Relaxed structures: P42/n Hf3Ge(100) on I41md NbP(001)

2 cells of Hf3Ge(100) on 10 of NbP(001), with [010] along [3-10]; the film is strained by −2.2% and −3.2% in the plane and +2.2% along its normal. The learned potential PET-MAD placed the film on the substrate, for up to three pairs of terminations. DFT then relaxed up to 6 Å on each side of the interface, with the rest of the substrate held and the rest of the film rigid, and the same atoms of each slab alone.

The interface (24 Ge, 72 Hf, 50 Nb and 50 P atoms), relaxed in r2SCAN+rVV10:
196
Lattice="3.3343 10.0029 0 -10.0029 3.3343 0 0 0 43.2" pbc="T T F"
P -1.667 1.659 6.623
P -8.335 4.993 6.623
P -5.001 4.993 6.623
P -1.667 4.993 6.623
P -8.335 8.327 6.623
P -5.001 8.327 6.623
P -1.667 8.327 6.623
P 1.668 8.327 6.623
P -5.001 11.662 6.623
P -1.667 11.662 6.623
Nb -6.665 3.326 7.506
Nb -3.331 3.326 7.506
Nb 0.003 3.326 7.506
Nb -6.665 6.66 7.506
Nb -3.331 6.66 7.506
Nb 0.003 6.66 7.506
Nb -6.665 9.994 7.506
Nb -3.331 9.994 7.506
Nb 0.003 9.994 7.506
Nb -6.665 13.329 7.506
P -3.333 1.66 9.443
P 0.002 1.66 9.443
P -6.667 4.994 9.443
P -3.333 4.994 9.443
P 0.002 4.994 9.443
P -6.667 8.328 9.443
P -3.333 8.328 9.443
P 0.002 8.328 9.443
P -6.667 11.663 9.443
P -3.333 11.663 9.443
Nb -8.335 3.328 10.408
Nb -5 3.328 10.408
Nb -1.666 3.328 10.408
Nb -8.335 6.662 10.408
Nb -5 6.662 10.408
Nb -1.666 6.662 10.408
Nb 1.668 6.662 10.408
Nb -5 9.997 10.408
Nb -1.666 9.997 10.408
Nb 1.668 9.997 10.408
P 0 0 12.299
P -6.669 3.334 12.299
P -3.334 3.334 12.299
P 0 3.334 12.299
P -6.669 6.669 12.299
P -3.334 6.669 12.299
P 0 6.669 12.299
P -6.669 10.003 12.299
P -3.334 10.003 12.299
P 0 10.003 12.299
Nb -5.002 1.667 13.242
Nb -1.667 1.667 13.242
Nb -8.336 5.002 13.242
Nb -5.002 5.002 13.242
Nb -1.667 5.002 13.242
Nb 1.667 5.002 13.242
Nb -5.002 8.336 13.242
Nb -1.667 8.336 13.242
Nb 1.667 8.336 13.242
Nb -5.002 11.67 13.242
P -1.682 3.335 15.139
P -8.33 6.665 15.137
P 1.674 6.678 15.143
P 1.667 9.996 15.144
P -8.336 3.323 15.151
P -5.01 3.326 15.15
P -4.99 6.672 15.152
P -1.678 6.685 15.151
P -4.994 10.001 15.158
P -1.68 9.995 15.157
Nb -3.341 1.656 16.077
Nb -0.005 1.667 16.068
Nb -6.663 4.997 16.083
Nb -3.337 5.008 16.103
Nb -0.015 5.012 16.06
Nb -6.647 8.333 16.085
Nb -3.338 8.335 16.138
Nb 0 8.342 16.114
Nb -6.663 11.664 16.121
Nb -3.356 11.656 16.118
P 1.658 4.989 17.89
P -1.653 1.683 17.977
P -8.337 4.961 17.958
P -5.004 5.042 18.02
P -1.629 5.074 17.987
P 1.704 8.412 18.018
P -1.692 11.607 18.005
P -5.025 8.334 18.059
P -1.653 8.336 18.075
P -5.056 11.618 18.091
Nb -3.346 3.371 18.734
Nb -6.659 3.279 18.811
Nb 0.037 3.316 18.827
Nb -6.704 6.641 18.815
Nb -0.012 0.053 18.93
Nb 0.118 6.711 18.874
Nb 0.025 10.048 18.863
Nb -3.325 6.681 18.979
Nb -6.774 9.986 18.953
Nb -3.389 9.953 18.989
Ge -8.266 8.032 20.592
Hf -7.92 4.742 20.673
Hf -1.232 5.208 20.687
Hf -2.248 2.118 20.761
Hf -5.427 8.168 20.842
Hf -1.234 8.473 20.9
Hf -1.997 11.56 20.852
Hf -4.833 4.745 20.954
Hf -5.256 11.471 21.13
Hf 1.867 9.269 21.349
Ge -3.211 6.77 21.744
Hf 0.099 2.991 22.014
Hf 1.209 6.646 22.369
Hf -3.536 9.429 22.643
Ge -4.051 2.708 22.835
Ge -9.291 3.791 22.785
Hf -7.158 6.418 22.957
Hf -6.682 3.17 23.292
Hf -2.213 4.622 23.275
Hf -1.791 1.444 23.663
Hf -1.578 7.556 23.913
Hf -6.336 9.196 23.932
Hf -4.513 6.435 24.118
Ge 0.619 9.001 24.227
Hf 0.655 4.583 24.362
Hf -1.586 10.657 24.546
Ge -4.377 10.943 24.617
Hf -6.744 12.214 24.709
Hf -9.077 5.066 25.287
Hf -4.063 3.415 25.432
Ge -6.405 4.896 25.413
Ge -1.403 3.255 25.579
Hf 1.201 6.831 25.968
Hf -3.778 8.56 25.975
Hf -1.931 5.815 26.229
Hf -6.932 7.482 26.229
Hf -1.883 0.811 26.592
Hf -6.884 2.479 26.592
Hf -0.825 8.721 27.033
Hf -5.827 10.388 27.033
Ge -4.39 1.516 27.302
Ge -9.392 3.183 27.302
Hf 0.337 3.9 27.467
Hf -4.664 5.567 27.467
Hf -2.555 3.399 28.178
Hf -7.556 5.066 28.178
Ge -2.826 7.447 28.342
Ge -7.828 9.114 28.342
Hf 1.944 8.578 28.611
Hf -3.057 10.245 28.611
Hf -0.331 6.486 29.057
Hf -5.332 8.153 29.057
Hf -0.285 1.481 29.416
Hf -5.287 3.148 29.416
Hf -0.099 10.475 29.671
Hf -5.1 12.142 29.671
Ge -0.802 4.046 30.147
Ge -5.804 5.713 30.147
Hf -3.123 5.542 30.319
Hf -8.124 7.209 30.319
Hf -2.186 8.345 30.891
Hf -7.187 10.012 30.891
Ge 0.567 8.149 31.063
Ge -4.435 9.816 31.063
Hf -2.778 2.594 31.541
Hf -7.78 4.261 31.541
Hf 2.503 9.899 31.805
Hf -2.498 11.566 31.805
Hf -0.515 5.916 32.16
Hf -5.516 7.583 32.16
Hf -0.003 2.871 32.64
Hf -5.004 4.538 32.64
Ge -3.09 6.633 32.815
Ge -8.091 8.3 32.815
Hf -0.448 9.727 33.053
Hf -5.45 11.394 33.053
Hf 1.594 7.581 33.735
Hf -3.408 9.248 33.735
Ge -4.194 2.322 33.968
Ge -9.195 3.989 33.968
Hf -2.288 4.409 34.13
Hf -7.289 6.077 34.13
Hf -1.77 1.371 34.828
Hf -6.772 3.038 34.828
Hf -1.325 7.378 34.814
Hf -6.326 9.045 34.814
Hf 0.519 4.812 35.114
Hf -4.482 6.479 35.114
Ge 0.584 9.029 35.837
Ge -4.417 10.697 35.837
Hf -1.633 10.539 35.859
Hf -6.634 12.207 35.859
Hf -3.974 3.532 36.382
Hf -8.976 5.199 36.382
Ge -1.243 3.379 36.637
Ge -6.245 5.046 36.637

The strained slab of P42/n Hf3Ge(100) alone (24 Ge and 72 Hf atoms), relaxed in r2SCAN+rVV10:
96
Lattice="3.3343 10.0029 0 -10.0029 3.3343 0 0 0 30.24" pbc="T T F"
Hf -2.654 2.281 7.122
Hf -7.655 3.948 7.122
Hf 2.4 9.867 7.33
Hf -2.602 11.534 7.33
Hf -0.487 6.123 7.658
Hf -5.488 7.79 7.658
Hf 0.093 2.913 7.941
Hf -4.909 4.58 7.942
Ge -3.08 6.688 8.057
Ge -8.082 8.355 8.057
Hf -0.446 9.589 8.337
Hf -5.447 11.256 8.337
Hf 1.595 7.55 9.141
Hf -3.406 9.217 9.141
Ge -4.157 2.291 9.296
Ge -9.159 3.958 9.296
Hf -2.237 4.394 9.38
Hf -7.239 6.061 9.38
Hf -1.698 1.368 9.93
Hf -6.7 3.035 9.93
Hf -1.356 7.365 10.342
Hf -6.357 9.032 10.342
Hf 0.45 4.737 10.48
Hf -4.551 6.404 10.479
Ge 0.56 9.146 11.075
Ge -4.442 10.813 11.075
Hf -1.685 10.603 11.244
Hf -6.687 12.27 11.244
Hf -4.081 3.425 11.802
Hf -9.082 5.092 11.802
Ge -1.406 3.24 11.943
Ge -6.408 4.907 11.943
Hf 1.2 6.798 12.462
Hf -3.801 8.465 12.462
Hf -1.93 5.808 12.713
Hf -6.931 7.475 12.713
Hf -1.882 0.804 13.076
Hf -6.883 2.472 13.076
Hf -0.825 8.713 13.517
Hf -5.826 10.381 13.517
Ge -4.39 1.509 13.786
Ge -9.391 3.176 13.786
Hf 0.338 3.893 13.951
Hf -4.663 5.561 13.951
Hf -2.554 3.392 14.662
Hf -7.556 5.059 14.662
Ge -2.826 7.44 14.826
Ge -7.827 9.107 14.826
Hf 1.945 8.571 15.096
Hf -3.057 10.238 15.096
Hf -0.33 6.479 15.541
Hf -5.332 8.146 15.541
Hf -0.285 1.474 15.9
Hf -5.286 3.141 15.9
Hf -0.098 10.468 16.155
Hf -5.1 12.135 16.155
Ge -0.802 4.039 16.631
Ge -5.803 5.706 16.631
Hf -3.122 5.535 16.803
Hf -8.124 7.202 16.803
Hf -2.185 8.338 17.376
Hf -7.187 10.005 17.376
Ge 0.567 8.142 17.547
Ge -4.434 9.809 17.547
Hf -2.778 2.587 18.025
Hf -7.779 4.254 18.025
Hf 2.504 9.892 18.29
Hf -2.498 11.559 18.29
Hf -0.514 5.909 18.645
Hf -5.516 7.576 18.645
Hf -0.002 2.864 19.124
Hf -5.004 4.531 19.124
Ge -3.089 6.626 19.299
Ge -8.091 8.293 19.299
Hf -0.448 9.72 19.537
Hf -5.449 11.387 19.537
Hf 1.594 7.574 20.219
Hf -3.407 9.241 20.219
Ge -4.193 2.315 20.452
Ge -9.195 3.982 20.452
Hf -2.287 4.402 20.614
Hf -7.288 6.069 20.614
Hf -1.77 1.364 21.313
Hf -6.771 3.031 21.313
Hf -1.324 7.371 21.298
Hf -6.325 9.038 21.298
Hf 0.52 4.805 21.598
Hf -4.482 6.472 21.598
Ge 0.585 9.022 22.321
Hf -1.632 10.532 22.343
Ge -4.417 10.69 22.321
Hf -6.634 12.2 22.343
Hf -3.973 3.525 22.866
Hf -8.975 5.192 22.866
Ge -1.243 3.372 23.122
Ge -6.244 5.039 23.122

The interface (24 Ge, 72 Hf, 50 Nb and 50 P atoms), relaxed in r2SCAN+rVV10:
196
Lattice="3.3343 10.0029 0 -10.0029 3.3343 0 0 0 43.2" pbc="T T F"
P -1.667 1.659 6.638
P -8.335 4.993 6.638
P -5.001 4.993 6.638
P -1.667 4.993 6.638
P -8.335 8.327 6.638
P -5.001 8.327 6.638
P -1.667 8.327 6.638
P 1.668 8.327 6.638
P -5.001 11.662 6.638
P -1.667 11.662 6.638
Nb -6.665 3.326 7.521
Nb -3.331 3.326 7.521
Nb 0.003 3.326 7.521
Nb -6.665 6.66 7.521
Nb -3.331 6.66 7.521
Nb 0.003 6.66 7.521
Nb -6.665 9.994 7.521
Nb -3.331 9.994 7.521
Nb 0.003 9.994 7.521
Nb -6.665 13.329 7.521
P -3.333 1.66 9.458
P 0.002 1.66 9.458
P -6.667 4.994 9.458
P -3.333 4.994 9.458
P 0.002 4.994 9.458
P -6.667 8.328 9.458
P -3.333 8.328 9.458
P 0.002 8.328 9.458
P -6.667 11.663 9.458
P -3.333 11.663 9.458
Nb -8.335 3.328 10.424
Nb -5 3.328 10.424
Nb -1.666 3.328 10.424
Nb -8.335 6.662 10.424
Nb -5 6.662 10.424
Nb -1.666 6.662 10.424
Nb 1.668 6.662 10.424
Nb -5 9.997 10.424
Nb -1.666 9.997 10.424
Nb 1.668 9.997 10.424
P 0 0 12.314
P -6.669 3.334 12.314
P -3.334 3.334 12.314
P 0 3.334 12.314
P -6.669 6.669 12.314
P -3.334 6.669 12.314
P 0 6.669 12.314
P -6.669 10.003 12.314
P -3.334 10.003 12.314
P 0 10.003 12.314
Nb -5.002 1.667 13.257
Nb -1.667 1.667 13.257
Nb -8.336 5.002 13.257
Nb -5.002 5.002 13.257
Nb -1.667 5.002 13.257
Nb 1.667 5.002 13.257
Nb -5.002 8.336 13.257
Nb -1.667 8.336 13.257
Nb 1.667 8.336 13.257
Nb -5.002 11.67 13.257
P -8.331 3.336 15.157
P -4.975 3.343 15.162
P -1.663 3.351 15.172
P -8.335 6.685 15.164
P -4.981 6.68 15.176
P -1.671 6.663 15.176
P 1.649 6.658 15.158
P -4.984 9.985 15.158
P -1.648 9.994 15.163
P 1.669 10 15.161
Nb -3.31 1.67 16.112
Nb -0.003 1.682 16.095
Nb -6.653 5.013 16.091
Nb -3.312 5.012 16.146
Nb -0.006 5.005 16.146
Nb -6.671 8.345 16.129
Nb -0.014 8.322 16.125
Nb -6.665 11.643 16.072
Nb -3.312 11.663 16.072
Nb -3.31 8.342 16.151
P -4.978 5.032 18.027
P -8.343 5.059 17.98
P 1.657 8.294 17.983
P -4.993 8.37 18.044
P -4.956 11.572 17.958
P -1.634 11.63 17.999
P -1.623 1.72 18.07
P -1.661 4.999 18.148
P 1.637 5.043 18.071
P -1.649 8.303 18.116
Nb -6.613 13.303 18.613
Nb -6.653 3.314 18.759
Nb -6.667 6.688 18.789
Nb -3.377 3.291 18.874
Nb -3.262 9.998 18.893
Nb 0.061 10.001 18.867
Nb 0.002 6.701 18.98
Nb -6.694 10.037 18.988
Nb 0.016 3.374 19.142
Nb -3.338 6.665 19.068
Hf -8.494 4.616 20.724
Hf -5.336 5.115 20.832
Hf -5.11 8.385 20.803
Hf -4.479 11.618 20.76
Ge 2.941 9.055 20.867
Hf -1.773 1.335 20.967
Hf -1.446 8.758 20.958
Ge -7.695 7.17 21.108
Hf -2.395 4.379 21.155
Hf -4.709 1.93 21.302
Hf 0.07 5.77 21.64
Hf -3.299 6.792 22.387
Ge -6.764 3.45 22.506
Ge -5.876 10.25 22.485
Hf 0.113 3.016 22.613
Hf 1.562 7.91 22.713
Ge -2.589 2.664 23.33
Hf -9.412 3.146 23.348
Hf -3.276 9.642 23.442
Ge -1.039 7.737 23.5
Hf -7.636 8.349 23.474
Hf -4.636 4.474 23.796
Hf -0.138 10.214 24.027
Hf -1.592 5.08 24.226
Hf -7.678 5.266 24.466
Hf -4.904 7.426 24.862
Hf -6.573 2.344 24.965
Hf -6.21 10.407 25.008
Ge 0.633 3.956 25.302
Ge 2.106 9.095 25.25
Hf -0.902 1.782 25.423
Hf 0.763 6.74 25.468
Hf -3.683 2.697 26.051
Hf -2.016 7.698 26.051
Ge -3.51 5.377 26.224
Ge -1.843 10.378 26.224
Hf -8.753 3.011 26.7
Hf -7.086 8.013 26.7
Hf -6.074 4.862 26.955
Hf -4.406 9.864 26.955
Hf -1.07 4.91 27.318
Hf 0.597 9.912 27.318
Hf -8.979 5.968 27.759
Hf -7.312 10.969 27.759
Ge -1.775 2.402 28.029
Ge -0.108 7.404 28.029
Hf -5.826 2.129 28.193
Hf -4.159 7.13 28.193
Hf -3.658 4.238 28.904
Hf -1.991 9.239 28.904
Ge -7.706 3.967 29.069
Ge -6.039 8.968 29.069
Hf -0.501 0.401 29.338
Hf 1.166 5.403 29.338
Hf -6.745 6.462 29.783
Hf -5.078 11.464 29.783
Hf -3.407 1.506 30.142
Hf -1.74 6.508 30.142
Hf -0.731 3.36 30.398
Hf 0.936 8.361 30.398
Ge -4.305 5.99 30.873
Ge -2.638 10.992 30.873
Hf -5.801 3.67 31.046
Hf -4.134 8.671 31.046
Hf -8.614 4.63 31.607
Hf -6.947 9.631 31.607
Ge -8.421 7.384 31.776
Ge -6.754 12.385 31.776
Hf -2.829 4.052 32.331
Hf -1.162 9.054 32.331
Hf -1.849 0.96 32.555
Hf -0.182 5.961 32.555
Hf -6.185 6.286 32.894
Hf -4.518 11.287 32.894
Hf -4.828 1.793 33.365
Hf -3.161 6.794 33.365
Ge -6.908 3.722 33.537
Ge -5.24 8.723 33.537
Hf 0.026 3.011 33.78
Hf 1.693 8.012 33.78
Hf -9.49 3.387 34.469
Hf -7.823 8.389 34.469
Ge -2.613 2.644 34.789
Ge -0.946 7.646 34.789
Hf -4.668 4.478 34.886
Hf -3.001 9.479 34.886
Hf -1.648 5.082 35.3
Hf 0.019 10.083 35.3
Hf -7.626 5.492 35.572
Hf -5.959 10.493 35.572
Hf -5.054 7.224 35.73
Hf -3.387 12.226 35.73
Hf -0.703 1.875 36.52
Hf 0.965 6.876 36.52
Ge 0.626 4.151 36.584
Ge 2.293 9.152 36.584

The strained slab of P42/n Hf3Ge(100) alone (24 Ge and 72 Hf atoms), relaxed in r2SCAN+rVV10:
96
Lattice="3.3343 10.0029 0 -10.0029 3.3343 0 0 0 30.24" pbc="T T F"
Ge -8.227 7.261 7.045
Ge -6.56 12.263 7.045
Hf -8.53 4.53 7.16
Hf -6.862 9.531 7.16
Hf -2.43 4.153 7.947
Hf -0.762 9.155 7.947
Hf -1.616 0.904 8.066
Hf 0.051 5.906 8.066
Hf -5.991 6.302 8.379
Hf -4.323 11.303 8.379
Hf -4.6 1.908 8.77
Hf -2.933 6.91 8.77
Ge -6.638 3.741 8.878
Ge -4.971 8.743 8.878
Hf 0.276 3.017 9.207
Hf 1.943 8.019 9.207
Hf -9.287 3.392 9.891
Hf -7.62 8.394 9.891
Ge -2.352 2.65 10.123
Ge -0.685 7.652 10.123
Hf -4.406 4.586 10.261
Hf -2.739 9.588 10.261
Hf -1.407 5.102 10.753
Hf 0.26 10.103 10.754
Hf -7.407 5.436 11.117
Hf -5.739 10.437 11.118
Hf -6.427 2.29 11.311
Hf -4.76 7.292 11.311
Ge 0.833 4.033 11.881
Ge 2.5 9.035 11.881
Hf -0.632 1.785 12.059
Hf 1.035 6.787 12.058
Hf -3.447 2.722 12.622
Hf -1.78 7.723 12.622
Ge -3.274 5.402 12.795
Ge -1.607 10.403 12.795
Hf -8.517 3.036 13.27
Hf -6.85 8.038 13.27
Hf -5.838 4.887 13.526
Hf -4.17 9.889 13.526
Hf -0.834 4.935 13.889
Hf 0.833 9.937 13.889
Hf -8.743 5.993 14.33
Hf -7.076 10.994 14.33
Ge -1.539 2.427 14.599
Ge 0.128 7.429 14.599
Hf -5.59 2.154 14.764
Hf -3.923 7.155 14.764
Hf -3.422 4.263 15.475
Hf -1.754 9.264 15.475
Ge -7.47 3.992 15.639
Ge -5.803 8.993 15.639
Hf -0.265 0.426 15.908
Hf 1.402 5.428 15.908
Hf -6.509 6.487 16.354
Hf -4.842 11.489 16.354
Hf -3.171 1.531 16.713
Hf -1.504 6.533 16.713
Hf -0.495 3.385 16.968
Hf 1.173 8.386 16.968
Ge -4.069 6.015 17.444
Ge -2.402 11.017 17.444
Hf -5.565 3.695 17.616
Hf -3.897 8.697 17.616
Hf -8.378 4.654 18.177
Hf -6.711 9.656 18.177
Ge -8.185 7.409 18.346
Ge -6.518 12.41 18.346
Hf -2.593 4.077 18.901
Hf -0.926 9.079 18.901
Hf -1.613 0.985 19.125
Hf 0.055 5.986 19.125
Hf -5.949 6.311 19.464
Hf -4.282 11.312 19.464
Hf -4.592 1.818 19.935
Hf -2.925 6.819 19.935
Ge -6.671 3.747 20.108
Ge -5.004 8.748 20.108
Hf 0.262 3.036 20.35
Hf 1.929 8.037 20.35
Hf -9.254 3.412 21.039
Hf -7.587 8.414 21.039
Ge -2.377 2.669 21.359
Ge -0.71 7.671 21.359
Hf -4.432 4.503 21.456
Hf -2.765 9.504 21.456
Hf -1.412 5.107 21.87
Hf 0.256 10.108 21.87
Hf -7.39 5.517 22.142
Hf -5.723 10.518 22.142
Hf -6.485 2.248 22.301
Hf -4.818 7.249 22.301
Hf -0.467 1.9 23.09
Hf 1.201 6.901 23.09
Ge 0.862 4.176 23.154
Ge 2.529 9.177 23.154

The interface (24 Ge, 72 Hf, 50 Nb and 50 P atoms), relaxed in r2SCAN+rVV10:
196
Lattice="3.3343 10.0029 0 -10.0029 3.3343 0 0 0 43.2" pbc="T T F"
P -1.667 1.659 6.782
P -8.335 4.993 6.782
P -5.001 4.993 6.782
P -1.667 4.993 6.782
P -8.335 8.327 6.782
P -5.001 8.327 6.782
P -1.667 8.327 6.782
P 1.668 8.327 6.782
P -5.001 11.662 6.782
P -1.667 11.662 6.782
Nb -6.665 3.326 7.665
Nb -3.331 3.326 7.665
Nb 0.003 3.326 7.665
Nb -6.665 6.66 7.665
Nb -3.331 6.66 7.665
Nb 0.003 6.66 7.665
Nb -6.665 9.994 7.665
Nb -3.331 9.994 7.665
Nb 0.003 9.994 7.665
Nb -6.665 13.329 7.665
P -3.333 1.66 9.601
P 0.002 1.66 9.601
P -6.667 4.994 9.601
P -3.333 4.994 9.601
P 0.002 4.994 9.601
P -6.667 8.328 9.601
P -3.333 8.328 9.601
P 0.002 8.328 9.601
P -6.667 11.663 9.601
P -3.333 11.663 9.601
Nb -8.335 3.328 10.567
Nb -5 3.328 10.567
Nb -1.666 3.328 10.567
Nb -8.335 6.662 10.567
Nb -5 6.662 10.567
Nb -1.666 6.662 10.567
Nb 1.668 6.662 10.567
Nb -5 9.997 10.567
Nb -1.666 9.997 10.567
Nb 1.668 9.997 10.567
P 0 0 12.457
P -6.669 3.334 12.457
P -3.334 3.334 12.457
P 0 3.334 12.457
P -6.669 6.669 12.457
P -3.334 6.669 12.457
P 0 6.669 12.457
P -6.669 10.003 12.457
P -3.334 10.003 12.457
P 0 10.003 12.457
Nb -5.002 1.667 13.4
Nb -1.667 1.667 13.4
Nb -8.336 5.002 13.4
Nb -5.002 5.002 13.4
Nb -1.667 5.002 13.4
Nb 1.667 5.002 13.4
Nb -5.002 8.336 13.4
Nb -1.667 8.336 13.4
Nb 1.667 8.336 13.4
Nb -5.002 11.67 13.4
P -8.329 3.323 15.291
P -4.996 3.335 15.292
P -1.665 3.343 15.301
P -8.339 6.678 15.308
P -4.998 6.679 15.304
P -1.654 6.678 15.318
P 1.645 6.659 15.312
P -5.003 10.001 15.297
P -1.658 9.99 15.307
P 1.646 9.993 15.301
Nb 0.007 1.654 16.228
Nb -6.673 4.995 16.238
Nb -3.323 5.014 16.246
Nb -6.695 11.662 16.225
Nb -3.3 11.664 16.232
Nb -3.354 1.666 16.251
Nb 0.001 4.999 16.276
Nb -6.683 8.338 16.264
Nb -0.01 8.335 16.297
Nb -3.326 8.35 16.287
P -4.973 11.662 18.047
P -1.665 1.641 18.071
P -8.338 4.987 18.128
P -5.007 4.958 18.12
P -1.665 5.088 18.189
P 1.639 8.261 18.187
P -5.027 8.415 18.156
P -1.647 11.621 18.211
P -8.329 8.294 18.252
P -1.671 8.388 18.271
Nb -3.285 3.381 18.885
Nb -3.401 6.744 18.93
Nb 3.312 9.941 18.879
Nb -6.627 6.603 18.989
Nb -6.658 3.288 19.117
Nb -0.094 3.32 19.145
Nb 0.002 6.642 19.111
Nb -6.635 10.025 19.087
Nb 0.058 10.004 19.152
Nb -3.36 10.065 19.159
Ge -5.207 11.815 20.661
Ge -1.447 1.189 20.823
Hf -8.614 4.768 20.789
Hf -4.339 2.204 20.973
Hf -2.775 5.289 21.143
Hf -7.908 7.901 21.097
Ge -5.116 7.078 21.201
Hf 1.911 8.217 21.224
Hf -1.492 8.273 21.154
Ge -0.198 5.885 21.624
Hf -3.047 10.647 22.128
Hf -5.774 9.658 22.213
Hf -5.811 4.647 22.269
Hf -0.735 3.203 22.441
Hf 0.32 10.774 22.993
Hf -8.032 2.761 23.133
Ge -3.373 3.632 23.215
Ge -8.309 5.575 23.262
Hf -3.604 7.62 23.363
Hf 1.523 6.004 23.6
Hf -1.512 5.582 24.065
Hf -6.414 7.258 24.071
Ge -6.822 11.427 24.128
Ge -1.746 9.475 24.194
Hf -0.323 0.861 24.539
Hf -5.359 2.388 24.505
Hf -4.297 10.318 24.924
Hf 0.736 8.676 25.006
Hf -4.206 5.312 25.345
Hf 0.809 3.698 25.422
Hf -2.398 2.645 25.589
Hf -7.407 4.348 25.636
Ge 0.224 6.243 26.087
Ge -4.733 7.894 26.09
Hf -2.068 7.724 26.251
Hf -7.069 9.391 26.251
Hf -1.133 10.527 26.82
Hf -6.134 12.194 26.82
Ge 1.621 10.33 26.993
Ge -3.381 11.997 26.993
Hf -1.677 4.769 27.468
Hf -6.678 6.436 27.468
Hf 0.236 2.069 27.724
Hf -4.765 3.736 27.724
Hf 0.53 8.098 28.087
Hf -4.471 9.765 28.087
Hf 1.095 5.057 28.528
Hf -3.906 6.724 28.528
Ge -2.042 8.824 28.797
Ge -7.043 10.492 28.797
Hf -2.727 1.898 28.962
Hf -7.728 3.565 28.962
Hf 2.62 9.765 29.673
Hf -2.381 11.432 29.673
Ge -3.069 4.504 29.837
Ge -8.071 6.172 29.837
Hf -1.206 6.604 30.106
Hf -6.207 8.271 30.106
Hf -0.641 3.566 30.552
Hf -5.642 5.233 30.552
Hf -0.346 9.592 30.911
Hf -5.348 11.259 30.911
Hf 1.567 6.896 31.166
Hf -3.434 8.563 31.166
Ge -1.726 1.315 31.661
Ge -6.728 2.982 31.661
Hf -3.975 2.777 31.812
Hf -8.976 4.444 31.812
Hf -3.043 5.619 32.376
Hf -8.045 7.286 32.376
Ge -0.363 5.445 32.542
Ge -5.364 7.112 32.542
Hf 2.234 8.998 33.126
Hf -2.768 10.665 33.126
Hf -0.836 8.016 33.276
Hf -5.837 9.683 33.276
Hf -0.836 3.002 33.672
Hf -5.837 4.669 33.672
Hf 0.26 10.896 34.219
Hf -4.741 12.563 34.219
Ge -3.347 3.737 34.312
Ge -8.348 5.404 34.312
Hf 1.436 6.051 34.527
Hf -3.566 7.718 34.527
Hf -1.434 5.639 35.267
Hf -6.435 7.306 35.267
Ge -1.81 9.573 35.612
Ge -6.811 11.24 35.612
Hf -0.327 0.691 35.661
Hf -5.328 2.358 35.661
Hf 0.603 8.465 35.974
Hf -4.399 10.132 35.974
Hf 0.664 3.655 36.317
Hf -4.338 5.323 36.317
Hf -2.179 2.842 36.507
Hf -7.18 4.509 36.507

The strained slab of P42/n Hf3Ge(100) alone (24 Ge and 72 Hf atoms), relaxed in r2SCAN+rVV10:
96
Lattice="3.3343 10.0029 0 -10.0029 3.3343 0 0 0 30.24" pbc="T T F"
Ge -1.781 1.124 7.111
Ge -6.782 2.791 7.111
Hf -4.057 2.607 7.419
Hf -9.059 4.274 7.419
Ge -0.273 5.441 7.88
Hf -2.959 5.577 7.895
Ge -5.274 7.109 7.88
Hf -7.96 7.245 7.895
Hf 2.215 8.921 8.655
Hf -2.787 10.588 8.655
Hf -0.893 3.016 8.949
Hf -5.894 4.683 8.949
Hf -0.773 7.948 8.87
Hf -5.774 9.615 8.87
Hf 0.22 10.935 9.655
Hf -4.782 12.602 9.655
Ge -3.399 3.719 9.815
Ge -8.4 5.386 9.815
Hf 1.412 6.028 9.993
Hf -3.59 7.695 9.993
Hf -1.484 5.558 10.685
Hf -6.486 7.225 10.685
Ge -1.752 9.596 10.92
Ge -6.754 11.263 10.92
Hf -0.352 0.768 11.149
Hf -5.354 2.435 11.149
Hf 0.738 8.631 11.567
Hf -4.263 10.298 11.567
Hf 0.789 3.645 11.938
Hf -4.213 5.313 11.938
Hf -2.442 2.646 12.218
Hf -7.443 4.313 12.218
Ge 0.259 6.204 12.685
Ge -4.742 7.872 12.685
Hf -2.064 7.699 12.863
Hf -7.066 9.366 12.863
Hf -1.129 10.502 13.433
Hf -6.131 12.169 13.433
Ge 1.625 10.305 13.605
Ge -3.377 11.972 13.605
Hf -1.673 4.744 14.081
Hf -6.674 6.411 14.081
Hf 0.24 2.044 14.337
Hf -4.761 3.711 14.337
Hf 0.534 8.073 14.699
Hf -4.467 9.74 14.699
Hf 1.099 5.032 15.14
Hf -3.902 6.699 15.14
Ge -2.038 8.799 15.41
Ge -7.04 10.467 15.41
Hf -2.723 1.873 15.575
Hf -7.724 3.541 15.575
Hf 2.624 9.74 16.285
Hf -2.377 11.407 16.285
Ge -3.066 4.479 16.45
Ge -8.067 6.147 16.45
Hf -1.202 6.579 16.719
Hf -6.203 8.247 16.719
Hf -0.637 3.541 17.164
Hf -5.638 5.208 17.164
Hf -0.342 9.567 17.523
Hf -5.344 11.234 17.523
Hf 1.571 6.871 17.779
Hf -3.431 8.538 17.779
Ge -1.722 1.29 18.273
Ge -6.724 2.958 18.273
Hf -3.971 2.752 18.425
Hf -8.973 4.419 18.425
Hf -3.039 5.594 18.988
Hf -8.041 7.261 18.988
Ge -0.359 5.42 19.155
Ge -5.36 7.087 19.155
Hf 2.238 8.973 19.738
Hf -2.764 10.64 19.738
Hf -0.832 7.991 19.889
Hf -5.833 9.658 19.889
Hf -0.832 2.977 20.285
Hf -5.833 4.644 20.285
Hf 0.264 10.871 20.832
Hf -4.737 12.538 20.832
Ge -3.343 3.713 20.925
Ge -8.345 5.38 20.925
Hf 1.44 6.026 21.14
Hf -3.562 7.693 21.14
Hf -1.43 5.614 21.88
Hf -6.431 7.281 21.88
Ge -1.806 9.548 22.225
Ge -6.807 11.216 22.225
Hf -0.323 0.666 22.274
Hf -5.324 2.334 22.274
Hf 0.606 8.44 22.586
Hf -4.395 10.107 22.586
Hf 0.668 3.631 22.93
Hf -4.334 5.298 22.93
Hf -2.175 2.817 23.12
Hf -7.176 4.484 23.12
